Relaxed point defects in KAg3GaTa3O12 (R-3m)

Each is one defect in a periodic cell, named by the atoms that it adds and removes. Nearby atoms may have rearranged, and its site needn't be the most stable one. Unless it was free, the lattice is the bulk crystal's, which may come from another functional.

One O vacancy (Ag12Ga4K4O47Ta12, net moment 5.7 μB), relaxed in r2SCAN:
79
Lattice="-7.3544 -4.2461 5.8706 0 8.4921 5.8706 -7.3544 4.2461 -5.8706" pbc="T T T"
K -11.097 2.161 -2.799
Ta -9.212 5.304 -2.8
O -5.961 3.427 -2.745
O -7.338 5.886 -2.729
Ta -7.352 2.062 -2.507
O -8.594 3.542 -1.961
O -4.934 5.545 -1.38
O -9.227 6.052 -0.789
O -6.936 1.413 -0.703
Ag -2.334 3.264 -0.117
Ag -7.251 6.714 -0.076
Ag -5.763 9.291 -0.076
Ag -9.497 4.063 0.009
Ag -9.267 9.596 0.144
Ag -5.198 2.504 0.16
Ga -10.754 6.909 0.264
Ga -7.684 12.228 0.264
O -13.697 0.682 0.844
O -3.6 4.701 0.83
O -11.116 5.151 0.844
O -5.211 7.254 0.778
O -5.264 0.357 1.146
O -1.842 0.345 1.292
O -9.506 7.81 1.364
O -7.84 10.696 1.364
O -11.046 0.524 1.95
O -9.654 2.935 1.95
O -12.417 2.923 2.111
O -8.67 -0.747 2.432
O -7.365 1.513 2.432
O -4.98 2.853 2.446
Ta -9.253 1.096 2.612
O -2.297 2.851 2.567
K -7.337 4.228 2.706
Ta -3.642 4.277 2.724
O -7.338 6.934 2.746
Ta -5.479 7.41 2.718
O -5.997 9.257 2.746
Ta -12.9 1.06 2.778
Ta -11.045 4.273 2.778
O -5.075 5.504 2.987
O -3.627 8.012 2.987
O -12.443 5.535 3.142
O -2.207 5.52 3.078
O -9.626 5.572 3.125
Ta -12.876 7.448 3.071
Ta -7.46 -2.103 3.22
Ta -5.586 1.143 3.22
O -3.71 0.599 3.446
Ta -9.139 7.46 3.364
O -8.866 9.365 3.371
O -6.12 -0.713 3.749
O -11.041 7.795 3.91
O -9.515 1.247 4.394
O -10.946 3.624 4.491
O -8.302 -2.212 4.846
O -5.913 1.927 4.846
O -5.321 7.318 4.836
O -3.598 4.132 4.894
O -1.7 7.419 4.894
O -13.532 7.087 5.081
O -8.369 7.424 5.167
Ga -11.021 2.117 5.642
Ag -5.53 -1.053 5.845
Ag -7.671 2.513 5.753
Ag -5.182 5.333 5.905
Ga -6.707 8.118 5.894
Ag -3.532 8.19 5.905
Ag -11.944 8.316 5.88
Ag -8.445 5.372 6.031
O -9.549 2.89 6.7
O -6.619 6.503 7.016
O -4.897 3.546 7.162
O -8.638 5.01 8.316
O -7.295 2.687 8.438
K -7.348 -0.004 8.46
Ta -9.202 3.138 8.595
K -11.007 6.363 8.576
O -6.051 5.037 9.317
